Relaxed point defects in Tl3NbS4 (Fdd2)

Each is one defect in a periodic cell, named by the atoms that it adds and removes. Nearby atoms may have rearranged, and its site needn't be the most stable one. Unless it was free, the lattice is the bulk crystal's, which may come from another functional.

S in place of one Nb atom (Nb15S65Tl48, charge -5), relaxed in r2SCAN+rVV10:
128
Lattice="14.3222 0 -4.1861 0 -15.3318 4.1861 0 0 -16.7444" pbc="T T T"
S 12.672 -1.162 -18.699
S 12.035 -6.994 -18.047
S 12.859 -12.418 -17.061
Tl 11.524 -3.635 -16.959
S 9.221 -9.005 -16.865
S 9.564 -1.045 -16.713
Tl 7.576 -3.678 -16.551
Nb 10.833 -7.535 -16.202
S 4.555 -0.61 -16.043
S 14.196 -5.221 -15.594
S 9.802 -5.703 -15.253
Tl 4.236 -3.68 -15.174
Tl 10.222 -11.358 -15.063
S 4.532 -9.416 -15.014
Tl 7.18 -7.771 -14.793
S 12.193 -8.61 -14.682
S 2.263 -6.432 -14.731
S 12.918 -1.892 -14.669
Tl 13.868 -11.416 -14.282
Tl 0.478 -3.772 -14.326
Nb 3.482 -0.037 -14.122
Nb 10.929 -15.142 -13.883
Nb 13.884 -3.794 -13.867
S 7.177 -2.468 -13.583
S 7.05 -12.904 -13.265
S 2.702 -1.933 -13.102
S 5.643 -5.787 -12.88
S 11.775 -13.315 -12.769
Tl 10.34 -2.474 -12.767
S 8.929 -9.701 -12.709
Tl 0.213 -7.965 -12.615
Tl 4.002 -12.712 -12.511
Tl 10.386 -6.768 -12.461
Tl 3.855 -8.465 -12.306
Tl 14.258 -7.35 -12.295
S 12.404 -4.614 -12.332
S 1.729 -10.676 -12.077
Nb 6.72 -3.993 -11.976
Nb 7.671 -11.343 -11.746
S 8.681 -4.581 -10.901
Tl 7.209 -14.997 -10.663
S 5.78 -10.504 -10.724
Tl 3.102 -5.21 -10.74
Tl 11.314 -10.42 -10.632
Tl 7.241 -7.643 -10.612
S 12.495 -1.203 -10.531
S 1.718 -13.968 -10.407
S 5.306 -3.143 -10.399
Tl 6.75 -0.326 -10.22
S 8.934 -12.33 -10.122
Tl 11.168 -14.543 -9.996
Tl 3.028 -1.071 -10.001
S 11.875 -7.06 -9.695
S 2.308 -8.358 -9.506
Tl 11.408 -3.61 -8.751
S 12.907 -12.428 -8.66
S 4.95 -14.247 -8.572
S 1.593 -3.554 -8.631
Tl 2.929 -11.648 -8.513
S 5.324 -6.389 -8.533
S 9.44 -1.167 -8.492
S 8.95 -9.039 -8.439
Tl 7.448 -3.693 -8.188
Tl 0.162 -15.196 -8.072
Tl 6.793 -11.664 -7.979
Nb 10.61 -7.559 -7.868
S 4.877 -0.651 -7.87
Nb 3.674 -7.785 -7.769
Tl 0.801 -0.161 -7.607
S 9.445 -14.578 -7.435
S 0.137 -10.249 -7.041
S 9.665 -5.697 -6.885
S 14.08 -5.374 -6.931
S 4.628 -9.631 -6.78
Tl 4.412 -3.333 -6.786
Tl 10.164 -11.437 -6.594
S 11.935 -8.611 -6.341
Tl 7.135 -7.629 -6.309
S 2.41 -6.773 -6.161
S 12.394 -2.088 -6.236
S 1.983 -13.366 -6.139
Tl 0.322 -4.444 -5.865
Tl 13.87 -11.531 -5.823
Nb 10.741 -15.214 -5.685
S 2.623 -1.6 -5.554
Nb 0.6 -11.728 -5.361
Nb 13.716 -3.745 -5.403
S 7.321 -2.487 -5.077
S 6.85 -12.757 -4.872
S 11.47 -13.324 -4.576
S 8.824 -9.599 -4.32
S 5.567 -5.738 -4.284
Tl 14.249 -7.34 -4.154
Tl 0.05 -8.125 -4.147
Tl 10.46 -6.723 -4.126
S 1.435 -2.541 -4.113
Tl 3.889 -8.638 -3.984
Tl 10.329 -2.461 -4.026
Tl 14.154 -15.164 -3.788
S 1.704 -10.693 -3.669
S 12.522 -4.57 -3.633
Nb 6.733 -3.975 -3.457
Nb 7.575 -11.256 -3.339
Tl 3.978 -13.294 -3.141
Tl 3.582 -0.415 -3.106
Tl 2.949 -4.726 -2.532
Tl 11.169 -10.298 -2.36
S 8.667 -4.66 -2.389
Tl 7.024 -0.146 -2.448
Tl 7.107 -15.009 -2.16
S 5.816 -10.341 -2.187
Tl 7.257 -7.6 -2.194
Tl 10.773 -14.571 -1.935
S 5.408 -2.96 -1.902
S 8.91 -12.223 -1.75
S 1.271 -13.676 -1.423
S 2.447 -8.277 -1.183
S 1.384 -2.973 -0.347
S 5.352 -13.81 -0.189
Tl 3.072 -11.701 -0.203
Tl 0.082 -0.048 -0.184
S 5.413 -6.273 -0.043
Tl 6.842 -11.554 0.479
Nb 3.659 -7.601 0.607
S 9.74 -14.446 1.045
S 0.097 -10.149 1.343
S 1.829 -13.351 2.234
Nb 0.516 -11.641 2.983

S in place of one Nb atom (Nb15S65Tl48, charge -2, atomic moments summing to 0.7 μB), relaxed in r2SCAN+rVV10:
128
Lattice="14.3222 0 -4.1861 0 -15.3318 4.1861 0 0 -16.7444" pbc="T T T"
S 12.575 -1.321 -18.791
S 11.988 -7.011 -17.937
Tl 11.429 -3.777 -17.057
S 12.791 -12.36 -16.988
S 9.105 -9.022 -16.763
S 9.557 -1.093 -16.648
Tl 7.601 -3.737 -16.386
Nb 10.758 -7.586 -16.112
S 4.677 -0.563 -16.025
S 14.289 -5.243 -15.547
S 9.791 -5.743 -15.114
S 4.555 -9.559 -14.978
Tl 4.229 -3.805 -15.021
Tl 10.096 -11.531 -14.935
S 12.744 -1.954 -14.833
S 12.118 -8.679 -14.62
Tl 7.191 -7.753 -14.643
S 2.276 -6.583 -14.64
Tl 0.429 -3.872 -14.355
Tl 13.908 -11.405 -14.311
Nb 3.532 -0.003 -14.138
Nb 10.872 -15.269 -13.938
Nb 13.89 -3.701 -13.94
S 7.1 -2.366 -13.385
S 7.304 -12.869 -13.256
Tl 4.156 -12.775 -13.104
S 2.664 -1.862 -13.074
S 11.752 -13.406 -12.905
S 5.6 -5.712 -12.767
Tl 10.345 -2.5 -12.806
S 8.927 -9.615 -12.615
Tl 0.144 -8.075 -12.498
Tl 14.209 -7.282 -12.439
Tl 3.834 -8.515 -12.285
Tl 10.487 -6.741 -12.348
S 12.541 -4.534 -12.279
S 1.797 -10.797 -12.209
Nb 6.714 -3.961 -11.825
Nb 7.696 -11.295 -11.684
S 14.289 -10.111 -11.332
S 8.69 -4.589 -10.81
S 5.738 -10.535 -10.735
Tl 3.12 -5.192 -10.706
Tl 7.278 -14.928 -10.556
Tl 7.236 -7.657 -10.593
S 1.795 -13.954 -10.471
Tl 11.219 -10.184 -10.531
S 12.376 -1.326 -10.536
Tl 7.019 -0.276 -10.36
Tl 3.367 -0.883 -10.329
Tl 11.06 -14.463 -10.162
S 5.356 -3.169 -10.165
S 8.96 -12.216 -10.014
S 2.295 -8.426 -9.516
S 11.893 -6.859 -9.509
Tl 3.013 -11.614 -8.759
S 1.582 -3.13 -8.8
S 12.849 -12.295 -8.722
Tl 11.356 -3.662 -8.657
S 4.921 -14.213 -8.503
S 5.31 -6.469 -8.468
S 8.968 -8.956 -8.354
Tl 0.083 -15.285 -8.281
S 9.383 -0.992 -8.338
Tl 7.581 -3.671 -8.064
Tl 6.765 -11.56 -7.937
Nb 3.605 -7.831 -7.754
Nb 10.608 -7.473 -7.729
S 4.967 -1.066 -7.453
S 9.465 -14.521 -7.38
S 4.505 -9.662 -6.709
S 9.651 -5.666 -6.675
S 3.138 -0.786 -6.691
Tl 4.316 -4.211 -6.638
Tl 10.265 -11.362 -6.538
S 1.743 -13.318 -6.312
S 2.318 -6.648 -6.264
S 12.598 -1.968 -6.289
S 11.961 -8.555 -6.246
Tl 7.123 -7.712 -6.226
Tl 0.417 -3.917 -6.047
Tl 13.953 -11.446 -5.905
Nb 10.746 -15.216 -5.626
Nb 0.491 -11.577 -5.513
Nb 13.867 -3.684 -5.496
S 2.746 -1.964 -5.11
S 6.828 -12.866 -4.926
S 7.292 -2.494 -4.933
S 11.714 -13.417 -4.578
S 8.726 -9.68 -4.282
S 5.533 -5.738 -4.239
Tl 10.372 -2.606 -4.205
Tl 0.129 -0.017 -4.245
Tl 0.093 -15.094 -4.106
Tl 14.257 -7.382 -4.05
Tl 0.015 -7.95 -4.004
Tl 10.437 -6.818 -3.951
S 1.734 -10.587 -3.872
Tl 3.918 -8.584 -3.925
S 12.607 -4.668 -3.85
Tl 3.667 -12.887 -3.843
Nb 7.498 -11.386 -3.355
Nb 6.732 -4.001 -3.347
S 0.083 -5.096 -3.001
S 14.253 -10.15 -2.847
Tl 3.403 -0.71 -2.417
S 8.652 -4.729 -2.297
S 5.656 -10.583 -2.233
Tl 11.099 -10.325 -2.231
Tl 3.18 -5.137 -2.17
Tl 7.181 -7.738 -2.115
Tl 7.025 -0.316 -1.985
Tl 10.879 -14.519 -1.886
S 1.331 -13.664 -1.948
S 8.823 -12.329 -1.745
S 5.393 -3.068 -1.746
Tl 6.857 -14.869 -1.552
S 2.428 -8.339 -1.138
Tl 3.029 -11.877 -0.255
S 1.473 -2.934 -0.313
Tl 0.029 -0.032 -0.15
S 5.362 -6.344 0.038
S 5.084 -13.978 0.534
Tl 6.726 -11.608 0.551
Nb 3.657 -7.741 0.679
S 9.6 -14.656 1.023
S 1.556 -13.444 2.035
Nb 0.424 -11.674 2.929

S in place of one Nb atom (Nb15S65Tl48, charge -4, atomic moments summing to 0.6 μB), relaxed in r2SCAN+rVV10:
128
Lattice="14.3222 0 -4.1861 0 -15.3318 4.1861 0 0 -16.7444" pbc="T T T"
S 12.673 -1.151 -18.708
S 12.041 -6.924 -17.996
S 12.838 -12.404 -17.092
Tl 11.493 -3.644 -16.996
S 9.213 -8.958 -16.858
S 9.556 -1.028 -16.731
Tl 7.591 -3.688 -16.555
Nb 10.819 -7.494 -16.173
S 4.541 -0.623 -16.017
S 14.25 -5.214 -15.568
S 9.794 -5.675 -15.2
S 4.519 -9.444 -15.054
Tl 4.235 -3.696 -15.1
Tl 10.214 -11.323 -15.042
Tl 7.174 -7.771 -14.765
S 12.174 -8.596 -14.672
S 2.261 -6.462 -14.713
S 12.837 -1.922 -14.71
Tl 13.848 -11.417 -14.316
Tl 0.459 -3.78 -14.323
Nb 3.453 -0.033 -14.108
Nb 10.932 -15.127 -13.89
Nb 13.865 -3.775 -13.872
S 7.162 -2.523 -13.582
S 7.04 -12.913 -13.25
S 2.66 -1.918 -13.078
S 11.777 -13.307 -12.765
S 5.621 -5.816 -12.813
Tl 10.314 -2.525 -12.781
S 8.895 -9.703 -12.672
Tl 3.986 -12.728 -12.584
Tl 0.205 -7.965 -12.588
Tl 10.386 -6.799 -12.424
Tl 3.833 -8.493 -12.327
Tl 14.233 -7.386 -12.318
S 12.418 -4.632 -12.324
S 1.714 -10.702 -12.124
Nb 6.718 -4.02 -11.944
Nb 7.639 -11.357 -11.722
S 8.677 -4.615 -10.87
S 5.74 -10.527 -10.711
Tl 3.104 -5.189 -10.726
Tl 7.17 -15.025 -10.62
Tl 11.267 -10.447 -10.633
Tl 7.209 -7.66 -10.559
S 12.495 -1.276 -10.509
S 1.702 -13.951 -10.397
S 5.326 -3.145 -10.364
Tl 6.807 -0.336 -10.244
Tl 11.083 -14.577 -10.06
S 8.902 -12.343 -10.098
Tl 3.108 -1.038 -10.025
S 11.899 -7.08 -9.662
S 2.327 -8.338 -9.511
S 12.969 -12.54 -8.671
Tl 11.403 -3.689 -8.711
S 4.929 -14.26 -8.559
Tl 2.945 -11.59 -8.567
S 1.552 -3.413 -8.625
S 5.309 -6.313 -8.477
S 9.425 -1.182 -8.48
S 8.979 -9.068 -8.41
Tl 7.483 -3.74 -8.169
Tl 0.14 -15.188 -8.063
Tl 0.443 -0.034 -7.986
Tl 6.775 -11.672 -7.947
S 4.961 -0.634 -7.863
Nb 3.668 -7.745 -7.762
Nb 10.654 -7.613 -7.833
S 9.487 -14.58 -7.418
S 0.12 -10.263 -7.05
S 14.134 -5.312 -6.972
S 4.633 -9.587 -6.785
S 9.728 -5.75 -6.838
Tl 4.367 -3.203 -6.761
Tl 10.188 -11.45 -6.566
S 12.006 -8.693 -6.343
Tl 7.15 -7.617 -6.307
S 12.445 -2.039 -6.261
S 2.033 -13.341 -6.153
S 2.364 -6.763 -6.172
Tl 0.318 -4.397 -5.929
Tl 13.947 -11.66 -5.841
Nb 10.756 -15.262 -5.672
S 2.545 -1.379 -5.518
Nb 0.618 -11.731 -5.381
Nb 13.743 -3.712 -5.418
S 7.304 -2.495 -5.1
S 6.923 -12.774 -4.878
S 11.548 -13.397 -4.558
S 8.814 -9.581 -4.325
S 5.551 -5.738 -4.298
Tl 14.229 -7.315 -4.151
Tl 0.091 -8.093 -4.115
Tl 10.481 -6.748 -4.056
S 1.493 -2.45 -4.132
Tl 10.342 -2.447 -4.067
Tl 3.896 -8.635 -3.987
Tl 14.15 -15.221 -3.885
S 1.709 -10.707 -3.672
S 12.518 -4.548 -3.675
Nb 6.734 -3.982 -3.478
Tl 3.99 -13.275 -3.272
Nb 7.59 -11.253 -3.342
Tl 3.628 -0.401 -2.928
Tl 3.051 -4.837 -2.437
S 8.672 -4.67 -2.42
Tl 7.071 -0.162 -2.388
Tl 11.163 -10.25 -2.347
S 5.81 -10.368 -2.198
Tl 7.233 -7.608 -2.189
Tl 7.132 -14.978 -2.097
Tl 10.742 -14.571 -1.903
S 5.424 -2.982 -1.9
S 8.938 -12.185 -1.745
S 1.408 -13.886 -1.613
S 2.423 -8.217 -1.208
Tl 3.122 -11.724 -0.26
S 1.402 -2.966 -0.33
Tl 0.092 -0.035 -0.171
S 5.34 -13.785 -0.107
S 5.393 -6.258 -0.022
Tl 6.87 -11.541 0.511
Nb 3.647 -7.609 0.603
S 9.732 -14.414 1.054
S 0.058 -10.124 1.307
S 1.772 -13.347 2.138
Nb 0.486 -11.634 2.928

S in place of one Tl atom (Nb16S65Tl47, charge +3), loosely relaxed in r2SCAN+rVV10:
128
Lattice="14.3222 0 -4.1861 0 -15.3318 4.1861 0 0 -16.7444" pbc="T T T"
S 12.548 -1.417 -18.815
Nb 10.847 -0.009 -18.227
S 11.947 -7.07 -17.9
S 12.777 -12.447 -17.075
Tl 11.369 -3.864 -17.013
S 9.456 -1.18 -16.848
S 9.023 -9.11 -16.745
Tl 14.27 -0.035 -16.665
Tl 0.183 -0.021 -16.625
Tl 7.621 -3.842 -16.446
Nb 10.698 -7.677 -16.095
S 14.169 -5.255 -15.45
S 4.86 -0.76 -15.529
Tl 4.208 -4.166 -15.2
S 4.534 -9.635 -15.108
S 9.748 -5.83 -15.108
Tl 10.059 -11.458 -14.893
Tl 7.138 -7.704 -14.699
S 2.261 -6.652 -14.728
S 12.646 -1.903 -14.746
S 12.04 -8.763 -14.58
Tl 0.366 -4.029 -14.352
Tl 13.743 -11.468 -14.286
Nb 13.783 -3.68 -13.858
Nb 3.942 -0.196 -13.552
S 7.198 -2.5 -13.519
S 7.159 -12.894 -13.329
S 11.762 -13.535 -12.928
S 2.772 -2.233 -12.76
S 8.757 -9.565 -12.68
S 5.515 -5.665 -12.718
Tl 10.327 -2.467 -12.707
Tl 4.02 -12.929 -12.53
Tl 0.107 -8.111 -12.462
Tl 3.743 -8.613 -12.404
Tl 14.119 -7.299 -12.393
Tl 10.386 -6.723 -12.322
S 12.47 -4.51 -12.176
S 1.742 -10.932 -12.064
Nb 6.622 -3.881 -11.883
Nb 7.577 -11.295 -11.772
S 3.654 -1.444 -11.098
S 5.595 -10.614 -10.795
S 8.475 -4.534 -10.753
Tl 11.152 -10.177 -10.661
Tl 7.53 -14.922 -10.637
Tl 7.037 -7.595 -10.564
Tl 2.825 -5.148 -10.597
S 12.404 -1.269 -10.44
S 5.169 -2.632 -10.319
Tl 11.045 -14.417 -10.158
Tl 7.16 -0.116 -10.219
S 8.875 -12.158 -10.092
S 2.283 -14.135 -9.98
S 2.339 -8.191 -9.525
S 11.964 -6.833 -9.549
S 12.823 -12.377 -8.666
S 1.461 -3.072 -8.718
Tl 2.818 -11.227 -8.593
Tl 11.439 -3.734 -8.566
S 9.02 -8.882 -8.488
Tl 0.18 -0.068 -8.46
S 5.26 -6.086 -8.426
S 9.335 -0.945 -8.259
S 5.574 -14.283 -8.25
Tl 6.678 -11.406 -8.076
Nb 10.686 -7.482 -7.787
Tl 7.569 -3.705 -7.766
Nb 3.611 -7.537 -7.742
S 4.625 -0.687 -7.458
S 9.463 -14.646 -7.427
S 0.02 -10.221 -7.175
S 14.303 -5.093 -7.074
S 4.56 -9.393 -6.77
Tl 10.096 -11.327 -6.685
S 9.754 -5.64 -6.718
Tl 4.11 -3.784 -6.528
S 1.639 -13.512 -6.352
S 12.022 -8.672 -6.352
Tl 7.163 -7.596 -6.319
S 2.254 -6.486 -6.234
S 12.736 -1.784 -6.214
Tl 13.935 -11.375 -5.989
Tl 0.384 -3.85 -5.971
Nb 10.724 -15.213 -5.602
Nb 3.445 -0.059 -5.615
Nb 0.452 -11.734 -5.529
Nb 13.917 -3.59 -5.431
S 7.058 -12.75 -5.232
S 7.202 -2.425 -4.962
S 11.661 -13.346 -4.647
S 2.522 -1.871 -4.53
Tl 3.917 -12.95 -4.42
S 8.778 -9.599 -4.348
S 5.536 -5.716 -4.317
Tl 10.317 -2.596 -4.302
Tl 14.279 -15.264 -4.154
Tl 14.18 -7.37 -4.185
Tl 0.111 -7.986 -4.127
Tl 3.861 -8.585 -3.965
Tl 10.514 -6.793 -3.981
S 1.778 -10.801 -3.922
S 12.646 -4.586 -3.795
Nb 7.616 -11.36 -3.495
Nb 6.722 -4.007 -3.395
S 5.713 -10.66 -2.431
Tl 3.157 -5.107 -2.363
S 8.675 -4.732 -2.415
Tl 11.264 -10.265 -2.325
Tl 7.24 -7.728 -2.211
Tl 7.111 -0.363 -2.124
Tl 7.081 -14.967 -1.956
S 1.785 -13.943 -2.049
Tl 10.924 -14.41 -1.926
S 8.938 -12.27 -1.868
Tl 3.435 -0.862 -1.849
S 5.44 -3.12 -1.715
S 2.334 -8.465 -1.225
Tl 2.921 -11.627 -0.216
S 1.556 -2.948 -0.23
S 5.28 -6.431 -0.131
S 4.847 -14.281 0.016
Tl 6.735 -11.603 0.296
Nb 3.592 -7.828 0.56
S 9.655 -14.682 0.86
S 0.115 -10.17 1.385
S 1.673 -13.488 2.055
Nb 0.473 -11.76 2.953

S in place of one Tl atom (Nb16S65Tl47, charge +1), loosely relaxed in r2SCAN+rVV10:
128
Lattice="14.3222 0 -4.1861 0 -15.3318 4.1861 0 0 -16.7444" pbc="T T T"
S 12.488 -1.365 -18.828
Tl 7.089 -0.311 -18.696
S 12.049 -6.948 -17.882
Tl 11.298 -3.925 -17.234
S 12.761 -12.324 -17.088
S 9.116 -9.017 -16.787
S 9.484 -1.074 -16.688
Tl 7.516 -3.787 -16.442
Nb 10.772 -7.601 -16.106
S 4.763 -0.705 -15.786
S 14.103 -4.66 -15.492
S 4.561 -9.534 -15.1
S 9.822 -5.758 -15.086
Tl 10.12 -11.509 -14.953
Tl 4.165 -3.882 -14.961
Tl 7.169 -7.637 -14.751
S 2.228 -6.592 -14.676
S 12.118 -8.7 -14.612
Tl 13.905 -11.417 -14.357
Tl 0.48 -3.804 -14.372
Nb 10.817 -15.277 -13.991
Nb 3.536 -0.061 -13.982
S 13.135 -1.281 -13.898
Nb 14.085 -3.498 -13.575
S 7.08 -12.803 -13.383
S 7.081 -2.412 -13.416
Tl 10.039 -2.86 -13.097
S 11.737 -13.419 -12.988
S 2.649 -1.896 -12.919
S 5.574 -5.743 -12.756
Tl 3.946 -12.713 -12.675
S 8.736 -9.497 -12.725
Tl 0.055 0.001 -12.532
Tl 3.835 -8.522 -12.363
Tl 10.596 -6.845 -12.37
S 1.67 -10.667 -12.282
Tl 0.217 -7.786 -12.259
Tl 14.25 -7.346 -12.274
S 12.736 -4.508 -12.076
S 13.534 -0.648 -11.976
Nb 7.57 -11.238 -11.817
Nb 6.697 -3.989 -11.832
S 8.736 -4.619 -10.937
S 5.631 -10.552 -10.773
Tl 3.131 -5.153 -10.772
Tl 11.279 -10.243 -10.747
Tl 7.156 -7.651 -10.552
S 12.241 -1.567 -10.613
Tl 7.255 -14.877 -10.459
S 1.815 -14.001 -10.44
Tl 6.848 -0.343 -10.422
Tl 10.947 -14.316 -10.215
S 8.884 -12.128 -10.176
S 5.4 -3.15 -10.149
Tl 3.117 -0.938 -10.033
S 2.331 -8.286 -9.519
S 12.023 -7.049 -9.528
S 12.706 -12.213 -8.748
Tl 2.888 -11.581 -8.602
Tl 11.555 -4.121 -8.594
S 1.868 -3.43 -8.545
S 4.892 -14.202 -8.384
S 9.031 -9.013 -8.419
S 5.266 -6.269 -8.407
S 9.389 -0.994 -8.442
Tl 7.669 -3.777 -8.147
Tl 6.727 -11.537 -8.049
Nb 3.617 -7.703 -7.73
Nb 10.736 -7.655 -7.745
S 9.363 -14.576 -7.495
S 4.865 -0.715 -7.426
S 0.086 -10.198 -7.146
S 14.285 -5.25 -7.044
S 4.59 -9.538 -6.742
S 9.854 -5.775 -6.738
Tl 10.064 -11.369 -6.595
Tl 4.406 -3.868 -6.482
S 1.594 -13.479 -6.398
S 12.684 -1.951 -6.449
Tl 7.155 -7.639 -6.321
S 12.039 -8.799 -6.25
S 2.299 -6.651 -6.166
Tl 13.898 -11.531 -6.01
Nb 10.645 -15.214 -5.761
Tl 0.646 -3.995 -5.737
Nb 3.594 -0.065 -5.64
Nb 0.426 -11.732 -5.509
Nb 13.874 -3.647 -5.493
S 7.238 -2.599 -5.09
S 7.136 -12.857 -5.033
S 11.672 -13.449 -4.736
S 2.664 -1.884 -4.565
Tl 3.985 -12.841 -4.396
Tl 10.356 -2.504 -4.392
S 8.714 -9.566 -4.304
S 5.578 -5.809 -4.228
Tl 0.102 -0.012 -4.246
Tl 14.19 -7.315 -4.095
Tl 3.852 -8.606 -3.963
Tl 0.183 -8.11 -4.035
Tl 10.542 -6.825 -3.973
S 1.762 -10.851 -3.865
S 12.574 -4.514 -3.823
Nb 7.577 -11.343 -3.418
Nb 6.771 -4.045 -3.407
S 14.251 -10.185 -3.017
S 5.625 -10.693 -2.38
S 8.702 -4.751 -2.363
Tl 11.141 -10.209 -2.313
Tl 3.205 -5.089 -2.284
S 1.91 -14.031 -2.131
Tl 7.152 -7.721 -2.133
Tl 7.295 -15.004 -1.902
Tl 10.986 -14.433 -1.945
S 8.918 -12.228 -1.783
S 5.453 -3.068 -1.81
Tl 3.379 -0.799 -1.843
S 2.338 -8.384 -1.175
Tl 2.951 -11.573 -0.31
S 1.514 -2.914 -0.337
Tl 14.277 -15.289 -0.065
S 5.23 -6.271 -0.066
S 4.941 -14.252 0.019
Tl 6.749 -11.533 0.333
Nb 3.588 -7.722 0.608
S 9.573 -14.636 0.951
S 1.566 -13.423 1.982
Nb 0.39 -11.64 2.826

S in place of one Tl atom (Nb16S65Tl47, charge +2, atomic moments summing to 0.7 μB), relaxed in r2SCAN+rVV10:
128
Lattice="14.3222 0 -4.1861 0 -15.3318 4.1861 0 0 -16.7444" pbc="T T T"
S 12.536 -1.397 -18.811
Nb 10.826 0 -18.204
S 11.953 -7.085 -17.918
S 12.816 -12.43 -17.044
Tl 11.374 -3.844 -17.013
S 9.038 -9.104 -16.75
S 9.436 -1.187 -16.832
Tl 0.179 -0.037 -16.652
Tl 14.254 -0.009 -16.654
Tl 7.62 -3.839 -16.442
Nb 10.715 -7.679 -16.099
S 4.802 -0.779 -15.558
S 14.13 -5.259 -15.473
Tl 4.178 -4.134 -15.152
S 4.524 -9.616 -15.083
S 9.768 -5.83 -15.108
Tl 10.097 -11.49 -14.912
Tl 7.155 -7.713 -14.711
S 2.245 -6.654 -14.685
S 12.645 -1.91 -14.734
S 12.061 -8.779 -14.593
Tl 0.36 -4.02 -14.367
Tl 13.812 -11.492 -14.274
Nb 13.768 -3.703 -13.86
Nb 3.867 -0.155 -13.604
S 7.143 -2.477 -13.481
S 7.126 -12.867 -13.328
S 11.727 -13.515 -12.914
S 8.774 -9.562 -12.678
S 5.529 -5.693 -12.74
Tl 10.314 -2.454 -12.694
S 2.678 -2.16 -12.735
Tl 4.034 -12.888 -12.529
Tl 0.118 -8.115 -12.464
Tl 3.765 -8.587 -12.37
Tl 14.114 -7.319 -12.396
Tl 10.359 -6.713 -12.301
S 12.454 -4.521 -12.172
S 1.762 -10.892 -12.076
Nb 6.577 -3.888 -11.866
Nb 7.591 -11.285 -11.768
S 3.653 -1.422 -11.088
S 5.637 -10.568 -10.775
Tl 11.167 -10.196 -10.667
Tl 2.809 -5.214 -10.656
S 8.448 -4.521 -10.74
Tl 7.469 -14.916 -10.612
Tl 7.06 -7.592 -10.568
S 12.446 -1.234 -10.488
S 5.003 -2.807 -10.328
Tl 7.083 -0.207 -10.287
Tl 11.038 -14.424 -10.123
S 2.176 -14.14 -10.077
S 8.899 -12.168 -10.103
S 11.986 -6.852 -9.556
S 2.328 -8.253 -9.502
S 12.858 -12.399 -8.683
S 1.455 -3.119 -8.733
Tl 2.915 -11.333 -8.571
Tl 11.424 -3.646 -8.605
S 9.049 -8.892 -8.504
Tl 0.255 -0.103 -8.485
S 5.452 -14.138 -8.388
S 5.234 -6.115 -8.446
S 9.457 -0.991 -8.287
Tl 6.762 -11.376 -8.037
Nb 10.699 -7.476 -7.793
Tl 7.572 -3.676 -7.762
Nb 3.6 -7.571 -7.737
S 4.578 -0.698 -7.501
S 9.468 -14.597 -7.403
S 0.068 -10.23 -7.175
S 4.562 -9.409 -6.736
S 9.751 -5.636 -6.741
Tl 10.121 -11.359 -6.634
Tl 4.095 -3.8 -6.547
S 1.708 -13.491 -6.36
S 12.019 -8.654 -6.33
Tl 7.171 -7.602 -6.338
S 2.243 -6.51 -6.23
S 12.759 -1.838 -6.243
Tl 13.917 -11.377 -5.999
Tl 0.371 -3.854 -5.965
Nb 10.764 -15.181 -5.617
Nb 3.445 -0.053 -5.636
Nb 0.489 -11.736 -5.529
Nb 13.937 -3.633 -5.455
S 7.089 -12.78 -5.121
S 7.216 -2.396 -4.947
S 11.677 -13.316 -4.621
S 2.523 -1.868 -4.553
Tl 3.966 -12.919 -4.389
S 8.788 -9.584 -4.333
S 5.57 -5.712 -4.336
Tl 10.351 -2.571 -4.31
Tl 14.281 -15.257 -4.126
Tl 0.11 -8 -4.113
Tl 14.16 -7.397 -4.138
Tl 10.494 -6.782 -3.991
S 1.786 -10.795 -3.905
Tl 3.847 -8.558 -3.945
S 12.641 -4.597 -3.818
Nb 7.607 -11.329 -3.448
Nb 6.738 -3.995 -3.398
S 0.015 -5.113 -2.929
S 5.691 -10.619 -2.393
Tl 3.17 -5.141 -2.366
S 8.687 -4.713 -2.411
Tl 11.235 -10.296 -2.309
Tl 7.228 -7.716 -2.196
Tl 7.117 -14.967 -2.088
Tl 7.101 -0.351 -2.106
S 1.77 -13.934 -2.03
Tl 10.968 -14.436 -1.897
Tl 3.436 -0.86 -1.861
S 8.903 -12.271 -1.818
S 5.434 -3.136 -1.72
S 2.318 -8.453 -1.197
Tl 2.918 -11.601 -0.223
S 1.575 -2.979 -0.25
S 5.255 -6.409 -0.102
S 4.89 -14.285 -0.041
Tl 6.725 -11.592 0.31
Nb 3.575 -7.814 0.589
S 9.621 -14.656 0.907
S 0.094 -10.187 1.363
S 1.704 -13.469 2.075
Nb 0.489 -11.743 2.955
